Relaxed structures: amorphous Ge50Te30Se20

A learned potential made each cell by melting and quenching, and DFT then relaxed it at 0 K.

A cell of the glass, with its volume free (50 Ge, 20 Se and 30 Te atoms), relaxed in r2SCAN+rVV10:
100
Lattice="14.1153 0 0 0 14.1153 0 0 0 14.1153" pbc="T T T"
Se 2.694 0.923 0.012
Se 8.679 5.092 0.072
Se 12.216 9.862 0.095
Te 1.566 6.805 0.232
Te 13.006 14.002 1.043
Ge 1.843 2.828 1.231
Ge 3.313 4.959 1.152
Ge 2.233 9.811 1.213
Te 5.97 12.048 1.226
Ge 13.349 7.452 1.64
Se 9.629 12.646 1.777
Ge 8.254 10.525 2.035
Te 2.784 12.296 2.3
Te 4.471 8.745 2.354
Te 10.505 8.011 2.675
Te 13.217 4.92 2.809
Te 8.694 2.299 3.012
Ge 5.291 4.626 3.044
Se 0.453 9.397 3.012
Se 6.965 6.409 3.118
Ge 0.601 13.577 3.059
Ge 10.404 5.326 3.245
Se 1.073 1.857 3.305
Te 4.634 1.201 3.421
Ge 6.259 13.249 3.489
Ge 8.671 13.847 3.608
Te 2.965 5.433 4.421
Te 11.934 11.451 4.503
Ge 6.521 2.821 4.6
Ge 3.629 7.998 4.648
Se 8.051 10.544 4.597
Ge 9.346 8.597 4.952
Ge 3.067 13.773 5.126
Se 11.786 1.045 5.239
Ge 1.366 8.925 5.218
Ge 13.129 5.474 5.346
Ge 7.429 6.965 5.403
Te 5.004 11.842 5.367
Ge 10.28 13.319 5.486
Ge 13.65 13.421 5.617
Se 10.814 5.406 5.837
Ge 13.372 7.846 5.986
Ge 9.755 2.944 6.061
Ge 11.379 9.427 6.188
Te 0.273 3.276 6.46
Te 5.383 8.234 6.59
Te 7.49 0.934 6.651
Ge 2.991 3.846 6.724
Te 1.438 11.061 6.785
Te 7.742 4.847 6.857
Ge 5.456 2.551 7.27
Te 3.403 0.717 7.681
Ge 5.788 12.863 7.822
Ge 10.155 12.633 7.914
Te 7.989 11.078 8.135
Ge 2.346 7.759 8.245
Ge 11.436 10.546 8.411
Ge 5.363 5.675 8.511
Te 13.736 7.502 8.542
Te 13.434 13.859 8.615
Ge 9.975 2.706 8.658
Se 2.784 5.342 8.766
Ge 13.875 10.216 8.753
Ge 13.834 2.296 8.888
Se 10.11 7.292 8.989
Se 4.322 10.888 9.043
Ge 10.033 0.397 9.575
Ge 2.815 12.846 9.777
Te 5.784 3.253 9.94
Te 12.045 3.803 9.975
Ge 8.33 3.782 10.243
Ge 10.161 9.418 10.311
Ge 8.577 6.241 10.448
Te 6.285 7.551 10.379
Te 1.786 2.312 10.496
Se 7.869 0.023 10.577
Ge 8.172 11.526 10.843
Te 2.407 8.039 10.922
Ge 11.968 0.482 11.148
Ge 0.433 9.731 11.135
Ge 5.611 11.297 11.114
Se 4.512 13.43 11.485
Ge 12.19 8.971 11.915
Se 11.383 12.334 11.876
Ge 1.281 4.861 12.134
Ge 4.272 2.017 12.394
Te 1.277 11.865 12.438
Ge 0.469 1.101 12.697
Ge 8.488 3.213 12.696
Ge 9.517 6.728 12.68
Se 11.942 6.663 12.723
Se 3.752 4.551 12.867
Se 4.751 10.008 12.968
Ge 5.917 7.83 13.213
Ge 8.282 13.792 13.201
Te 8.387 8.969 13.328
Te 10.382 1.523 13.365
Ge 13.029 11.978 13.54
Se 14.073 3.338 13.826
Te 6.573 1.841 13.949

A cell of the glass, with its volume free (50 Ge, 20 Se and 30 Te atoms), relaxed in r2SCAN+rVV10:
100
Lattice="14.1472 0 0 0 14.1472 0 0 0 14.1472" pbc="T T T"
Te 5.77 8.242 0.206
Te 9.78 9.118 0.449
Te 7.012 3.85 0.532
Ge 7.961 6.527 0.459
Ge 12.547 3.547 0.652
Ge 0.608 5.153 0.767
Ge 4.391 11.565 0.898
Te 2.566 3.218 1.022
Ge 4.582 4.869 0.989
Ge 0.503 12.724 0.992
Ge 12.108 10.459 1.149
Ge 1.419 8.923 1.296
Te 7.345 12.356 1.295
Se 9.65 1.337 1.604
Ge 11.43 13.8 1.741
Se 10.766 4.918 2.002
Se 13.593 0.569 2.116
Te 3.004 13.613 2.073
Ge 9.019 10.729 2.427
Se 0.561 6.786 2.632
Se 4.065 10.101 2.879
Te 6.002 1.582 2.994
Se 0.381 10.788 3.034
Se 4.446 5.752 3.179
Ge 8.19 14.046 3.273
Ge 9.963 3.041 3.441
Se 11.661 8.631 3.528
Ge 6.819 6.253 3.571
Te 13.884 3.622 3.811
Ge 12.439 5.971 3.822
Ge 2.52 11.668 3.8
Te 10.979 12.144 3.787
Se 7.817 9.266 3.916
Ge 7.495 3.727 4.04
Te 2.502 2.108 4.759
Ge 11.969 2.226 4.832
Ge 9.777 8.18 4.822
Ge 0.043 8.785 4.928
Ge 12.835 14 5.178
Ge 4.873 1.271 5.427
Te 9.774 5.629 5.475
Te 6.431 11.767 5.695
Te 2.684 8.891 5.969
Ge 0.992 0.448 6.127
Te 6.224 7.211 6.162
Ge 2.355 12.516 6.177
Se 2.772 5.103 6.334
Se 8.754 0.722 6.65
Te 6.4 3.186 6.565
Se 13.561 6.713 6.555
Se 13.306 10.45 6.641
Ge 4.64 13.306 6.762
Ge 9.325 12.431 6.938
Se 11.729 3.291 7.007
Te 9.824 8.968 7.335
Ge 4.855 5.259 7.5
Ge 1.679 6.891 7.607
Ge 1.516 10.631 7.616
Ge 8.471 6.55 7.715
Te 12.04 13.363 7.772
Ge 10.682 1.405 7.93
Ge 6.882 10.421 8.042
Ge 12.648 8.467 8.16
Ge 1.034 1.063 8.654
Ge 5.095 0.167 8.956
Te 3.477 2.215 9.121
Te 4.32 10.182 9.074
Ge 7.574 0.619 9.276
Se 8.154 12.27 9.319
Se 11.286 5.82 9.557
Te 1.307 4.952 9.811
Te 1.161 12.966 10.004
Ge 13.962 2.821 10.098
Se 10.15 1.888 10.193
Te 0.712 8.791 10.168
Ge 5.098 5.892 10.311
Te 7.033 7.886 10.435
Ge 11.691 3.687 10.59
Te 7.285 4.226 10.568
Te 10.816 9.56 10.873
Ge 5.016 13.4 11.252
Ge 13.961 6.547 11.396
Ge 4.784 10.938 11.523
Ge 13.304 10.423 11.846
Ge 11.007 6.803 11.854
Ge 8.489 6.252 12.047
Te 7.246 0.397 12.19
Ge 2.899 2.776 12.2
Ge 5.905 2.763 12.391
Ge 6.819 9.708 12.363
Te 0.144 1.948 12.535
Ge 1.332 13.512 12.63
Ge 9.21 10.954 12.663
Se 10.928 4.071 12.842
Se 3.627 0.39 12.895
Te 2.564 10.7 12.937
Ge 4.528 6.235 12.994
Te 1.941 6.858 13.224
Te 11.742 12.676 13.548
Se 13.418 8.899 13.899

A cell of the glass, with its volume free (50 Ge, 20 Se and 30 Te atoms), relaxed in r2SCAN+rVV10:
100
Lattice="14.2336 0 0 0 14.2336 0 0 0 14.2336" pbc="T T T"
Ge 0.461 7.216 0.223
Te 1.05 0.394 0.366
Ge 0.905 4.695 0.448
Te 8.528 6.864 0.355
Ge 3.655 0.895 0.506
Te 11.379 10.297 0.533
Ge 5.215 12.983 0.497
Te 7.37 0.402 0.639
Ge 7.698 4.233 1.025
Ge 8.887 10.595 1.061
Te 10.134 3.102 1.157
Ge 11.201 5.619 1.547
Ge 4.386 6.684 1.521
Se 5.372 9.051 1.581
Te 3.782 3.273 1.67
Ge 8.668 12.878 2.071
Te 1.788 10.97 2.208
Ge 0.823 8.496 2.324
Se 10.879 13.804 2.265
Ge 7.605 9.057 2.588
Te 13.553 4.809 2.753
Ge 12.203 11.606 2.835
Ge 13.112 2.111 3.014
Ge 6.163 3.029 2.994
Se 4.989 12.718 3.044
Se 12.979 8.515 3.57
Ge 9.249 3.207 3.806
Te 5.673 5.708 3.811
Ge 4.412 10.294 3.782
Ge 2.97 0.501 3.959
Te 10.204 5.777 4.131
Ge 7.92 7.079 4.081
Se 2.203 7.615 4.13
Se 10.316 10.717 4.14
Ge 7.22 12.661 4.12
Se 6.964 10.324 4.727
Se 11.335 2.363 4.835
Ge 10.359 14.228 4.774
Ge 1.732 4.642 4.874
Ge 0.174 11.577 4.916
Te 0.799 1.966 5.025
Te 4.899 1.818 5.433
Ge 0.159 7.878 5.42
Ge 2.15 13.037 5.706
Te 12.582 13.351 6.116
Ge 6.549 14.124 6.096
Ge 11.162 10.944 6.45
Te 13.804 5.547 6.506
Se 3.782 11.4 6.548
Ge 8.056 7.319 6.552
Se 3.434 4.755 6.665
Se 8.281 1.208 7.074
Te 0.113 9.856 7.094
Se 7.952 4.982 7.158
Te 10.405 8.219 7.27
Se 8.811 11.835 7.28
Ge 5.311 12.767 7.81
Ge 1.616 14.194 7.846
Se 6.325 8.237 7.872
Se 12.606 1.96 8.083
Ge 0.778 2.325 8.191
Ge 1.693 4.908 8.292
Ge 10.143 5.248 8.378
Ge 9.315 13.837 8.625
Se 3.848 0.258 8.901
Te 2.692 7.773 8.912
Ge 8.892 9.924 9.038
Ge 2.223 10.501 9.322
Se 0.368 12.723 9.313
Ge 11.86 13.59 9.25
Ge 6.632 6.224 9.384
Ge 6.504 11.439 9.618
Te 9.483 3.015 10.027
Ge 12.09 2.807 10.28
Te 9.137 6.857 10.428
Te 10.953 11.196 10.443
Ge 3.477 3.056 10.607
Ge 13.907 4.583 10.721
Te 7.562 13.715 10.693
Se 1.02 2.328 10.763
Te 13.133 7.995 10.951
Te 4.317 11.29 11.231
Ge 3.047 13.661 11.195
Ge 3.404 7.201 11.302
Ge 0.712 9.813 11.331
Te 5.869 7.966 11.643
Ge 0.365 13.999 11.668
Te 11.843 0.596 11.79
Ge 9.394 4.797 12.198
Se 4.357 1.241 12.308
Ge 9.483 12.558 12.346
Te 2.942 4.942 12.467
Te 6.789 4.016 12.647
Se 14.062 11.575 12.816
Te 7.618 10.678 13.066
Te 12.868 4.451 13.17
Te 2.287 8.703 13.228
Ge 12.298 7.344 13.477
Ge 6.064 6.362 13.744
Ge 2.002 12.116 13.949

A cell of the glass, with its volume free (50 Ge, 20 Se and 30 Te atoms), relaxed in r2SCAN+rVV10:
100
Lattice="14.27 0 0 0 14.27 0 0 0 14.27" pbc="T T T"
Te 9.68 8.321 0.52
Te 0.288 13.496 0.455
Ge 4.397 4.706 0.761
Ge 2.156 0.931 0.928
Te 1.01 3.292 0.903
Se 5.531 8.539 0.894
Ge 10.198 5.47 1.002
Te 11.953 2.277 1.094
Se 7.62 5.293 1.097
Ge 9.154 12.241 1.151
Te 4.84 12.219 1.482
Ge 9.382 2.057 1.612
Te 5.388 2.478 1.72
Se 13.746 7.003 1.719
Ge 1.824 7.448 1.772
Ge 7.503 7.595 1.817
Ge 10.025 10.234 2.318
Te 12.505 10.967 2.296
Te 2.031 9.966 2.598
Ge 2.9 5.272 2.789
Ge 7.922 3.602 3.113
Te 9.1 14.007 3.074
Ge 2.793 0.617 3.279
Ge 12.443 3.753 3.297
Ge 4.703 10.083 3.389
Ge 0.294 5.45 3.457
Ge 12.005 13.823 3.558
Te 10.263 5.247 3.695
Ge 4.972 13.706 3.769
Ge 2.877 2.977 3.985
Se 7.613 7.969 4.179
Ge 6.677 1.266 4.399
Se 4.225 6.634 4.378
Te 0.762 13.676 4.509
Ge 9.404 9.562 4.635
Ge 6.222 4.898 4.69
Ge 12.868 10.214 4.807
Te 11.719 1.998 5.198
Se 11.428 8.355 5.18
Ge 1.12 9.697 5.297
Se 0.589 7.207 5.394
Te 4.532 11.857 5.515
Se 1.059 3.446 5.563
Te 4.81 2.809 5.755
Ge 8.8 11.889 5.766
Ge 14.168 1.411 5.995
Te 11.578 12.345 5.997
Ge 2.778 6.387 6.492
Te 7.235 0.088 6.762
Ge 7.38 4.609 6.971
Se 3.697 8.691 6.964
Te 9.246 6.419 7.375
Ge 6.016 7.81 7.661
Ge 7.959 2.299 7.985
Te 14.09 9.504 8.127
Te 8.204 10.548 8.111
Se 10.269 1.68 8.249
Te 13.101 5.087 8.256
Se 5.473 5.33 8.289
Ge 0.434 0.818 8.414
Ge 11.087 10.072 8.415
Se 0.993 12.818 8.463
Se 2.238 2.333 8.788
Se 4.833 12.147 9.296
Ge 14.157 7.282 9.392
Ge 3.241 9.194 9.482
Ge 9.593 6.245 9.921
Te 2.309 6.55 9.913
Ge 7.166 12.228 9.908
Se 6.698 2.171 10.019
Ge 0.692 3.701 10.096
Se 5.655 8.522 10.112
Te 11.397 12.234 10.129
Ge 11.446 4.699 10.312
Ge 14.079 11.461 10.321
Ge 10.773 2.335 10.485
Se 10.577 8.45 10.481
Te 13.331 1.439 10.641
Ge 5.633 6.109 10.83
Ge 7.73 0.214 10.948
Ge 12.783 7.81 11.382
Se 2.658 0.118 11.537
Se 8.012 5.887 11.607
Ge 4.382 12.577 11.61
Ge 9.947 0.646 12.201
Te 7.341 10.699 12.215
Ge 1.034 12.64 12.34
Te 4.065 3.544 12.432
Ge 10.715 10.807 12.463
Te 12.49 5.508 12.57
Te 2.898 10.667 12.57
Ge 1.465 4.532 12.705
Ge 6.048 14.133 12.761
Te 13.335 9.705 13.014
Ge 3.943 1.122 13.443
Te 2.381 7.174 13.443
Te 8.258 2.227 13.538
Ge 5.086 6.696 13.569
Se 10.911 12.867 13.957
Ge 7.036 12.419 14.2

A cell of the glass, with its volume free (50 Ge, 20 Se and 30 Te atoms), relaxed in r2SCAN+rVV10:
100
Lattice="14.0636 0 0 0 14.0636 0 0 0 14.0636" pbc="T T T"
Ge 9.811 7.899 0.011
Ge 6.139 1.385 0.317
Te 11.625 0.45 0.778
Ge 5.888 8.251 0.841
Te 12.276 9.247 0.752
Te 4.321 3.47 0.891
Te 0.067 3.747 0.982
Ge 2.376 0.368 1.211
Se 10.649 5.926 1.328
Ge 13.176 6.647 1.289
Ge 9.135 0.335 1.487
Te 0.601 12.447 1.611
Se 4.359 10.443 1.825
Ge 9.69 11.035 1.949
Se 7.855 2.313 1.997
Ge 2.887 5.853 2.05
Ge 6.396 11.904 2.352
Ge 6.607 4.946 2.605
Se 7.677 9.794 2.646
Te 1.221 7.998 2.702
Se 4.999 6.834 2.938
Te 4.25 0.516 3.141
Ge 2.178 10.548 3.081
Te 10.963 2.769 3.422
Ge 13.589 3.093 3.447
Ge 11.449 9.854 3.353
Ge 11.731 0.065 3.737
Te 9.176 13.059 3.818
Te 8.465 6.183 4.2
Ge 2.466 4.615 4.287
Te 0.641 0.929 4.552
Se 13.101 11.189 4.609
Ge 3.081 2.2 4.857
Se 0.127 4.838 4.926
Se 11.51 7.97 4.86
Ge 5.348 12.274 4.9
Se 5.868 3.318 5.032
Ge 7.718 1.539 5.307
Se 2.964 11.588 5.269
Ge 4.996 8.527 5.589
Ge 9.975 2.784 5.927
Te 6.958 10.462 6.077
Ge 6.978 6.943 6.203
Ge 12.701 9.478 6.283
Te 3.329 5.842 6.423
Ge 10.23 5.198 6.741
Te 11.411 0.677 6.842
Ge 13.829 2.038 6.945
Te 0.879 8.282 6.902
Ge 5.716 4.775 6.952
Ge 5.246 13.573 7.061
Ge 3.557 1.335 7.176
Ge 2.478 10.595 7.718
Te 8.833 8.036 7.831
Se 9.791 11.623 7.753
Te 7.496 0.595 7.927
Se 4.255 8.807 7.986
Te 1.42 0.189 8.225
Ge 1.017 4.259 8.354
Te 12.516 5.355 8.442
Ge 11.571 10.232 8.393
Ge 6.218 10.348 8.734
Te 8.864 4.078 8.842
Te 4.47 3.113 8.938
Se 4.566 12.255 8.934
Se 13.221 11.863 9.297
Ge 0.306 7.733 9.675
Ge 11.379 3.315 9.844
Se 2.274 6.169 9.794
Ge 8.595 12.142 9.83
Ge 12.361 0.247 9.878
Ge 8.659 6.513 9.923
Ge 5.805 1.027 10.198
Te 6.088 6.32 10.23
Se 0.34 3.29 10.627
Ge 11.706 8.899 10.553
Se 1.549 9.606 10.855
Ge 1.839 1.32 10.979
Se 10.166 13.941 10.993
Ge 4.542 8.457 11.058
Te 9.438 10.051 11.44
Ge 13.415 10.649 11.459
Ge 10.425 6.959 11.678
Te 7.245 2.52 11.985
Se 11.114 4.626 11.995
Ge 1.866 4.945 11.962
Se 13.914 0.266 12.094
Ge 5.44 4.581 12.465
Te 6.076 10.217 12.483
Te 13.907 6.679 12.711
Ge 0.975 12.216 12.862
Ge 10.578 12.324 12.97
Te 3.835 13.503 13.203
Te 3.682 7.181 13.354
Ge 1.468 8.796 13.489
Ge 3.638 10.814 13.47
Ge 2.138 2.463 13.789
Te 7.952 12.837 13.792
Te 7.449 5.789 13.95
Ge 9.643 3.969 14.042

A cell of the glass, with its volume free (50 Ge, 20 Se and 30 Te atoms), relaxed in r2SCAN+rVV10:
100
Lattice="14.1735 0 0 0 14.1735 0 0 0 14.1735" pbc="T T T"
Ge 1.446 7.71 0.218
Se 2.677 10.4 0.238
Te 9.16 2.117 0.279
Ge 2.857 2.466 0.251
Ge 13.014 12.585 0.384
Ge 12.907 10.102 0.718
Te 10.523 8.962 0.782
Se 6.155 11.516 0.782
Te 5.326 3.672 0.893
Ge 5.898 14.027 1.076
Ge 4.664 9.278 1.159
Te 9.73 12.662 1.243
Se 11.42 5.118 1.401
Te 3.291 0.006 1.512
Ge 8.895 4.878 1.673
Ge 13.597 2.183 1.798
Ge 1.331 5.254 2.236
Ge 1.688 11.182 2.405
Te 3.786 6.357 2.526
Te 13.745 13.727 2.64
Se 1.713 2.909 2.696
Se 14.005 9.363 2.69
Ge 7.626 11.811 2.768
Te 7.999 7.182 3.186
Se 7.004 0.059 3.345
Ge 10.483 8.102 3.31
Ge 11.95 6.032 3.523
Ge 0.164 6.69 3.903
Te 4.01 10.319 4.01
Ge 11.824 1.747 4.129
Te 10.405 10.531 4.561
Se 6.997 3.565 4.701
Ge 3.345 7.786 4.713
Ge 7.694 9.875 5.044
Ge 4.477 4.281 5.231
Te 10.812 4.354 5.249
Te 10.123 14.123 5.296
Ge 8.069 5.736 5.641
Ge 6.185 0.013 5.684
Te 3.491 0.146 5.699
Te 0.182 11.531 5.67
Se 13.81 1.604 5.786
Te 1.264 5.035 5.848
Ge 2.782 11.76 5.885
Ge 1.214 7.777 6.077
Te 5.296 6.727 6.184
Se 6.735 11.884 6.478
Ge 6.954 2.232 6.858
Se 12.279 8.294 7.063
Ge 10.44 9.77 7.143
Ge 13.845 13.648 7.094
Se 8.349 8.661 7.244
Ge 9.462 2.797 7.317
Ge 12.803 5.45 7.461
Ge 11.396 13.627 7.493
Ge 13.123 2.887 7.835
Te 4.537 3.151 7.937
Se 3.371 11.159 8.062
Ge 2.222 7.089 8.431
Ge 7.905 12.059 8.645
Se 8.762 4.677 8.707
Ge 10.371 11.714 8.695
Ge 3.81 13.556 8.677
Se 11.209 1.512 8.816
Ge 5.37 8.665 8.871
Ge 1.293 14.06 8.976
Ge 4.118 5.464 9.279
Te 7.465 0.336 9.353
Ge 10.968 5.46 9.355
Te 0.907 2.423 9.479
Ge 13.024 8.538 9.502
Se 0.145 6.286 9.571
Se 6.161 6.581 9.923
Ge 6.837 10.373 10.104
Te 2.867 8.907 10.322
Se 10.819 7.644 10.474
Te 0.026 12.38 10.602
Ge 11.223 11.339 11.076
Te 4.911 11.724 11.244
Se 7.161 3.228 11.324
Te 11.542 3.924 11.492
Te 10.356 13.872 11.644
Te 3.174 4.82 11.713
Ge 6.177 14.029 11.672
Te 3.761 1.202 11.751
Te 8.716 10.122 11.955
Ge 9.155 3.862 12.487
Ge 3.068 7.375 12.47
Ge 5.84 5.309 12.675
Te 13.806 8.89 12.751
Ge 0.596 13.375 12.981
Ge 11.559 6.868 13.056
Ge 8.283 12.606 13.088
Se 5.291 8.01 13.231
Ge 3.081 13.071 13.177
Te 14.057 1.738 13.271
Ge 6.577 1.831 13.442
Te 8.595 6.247 13.442
Ge 11.488 0.351 13.948
Se 0.636 5.286 14.165
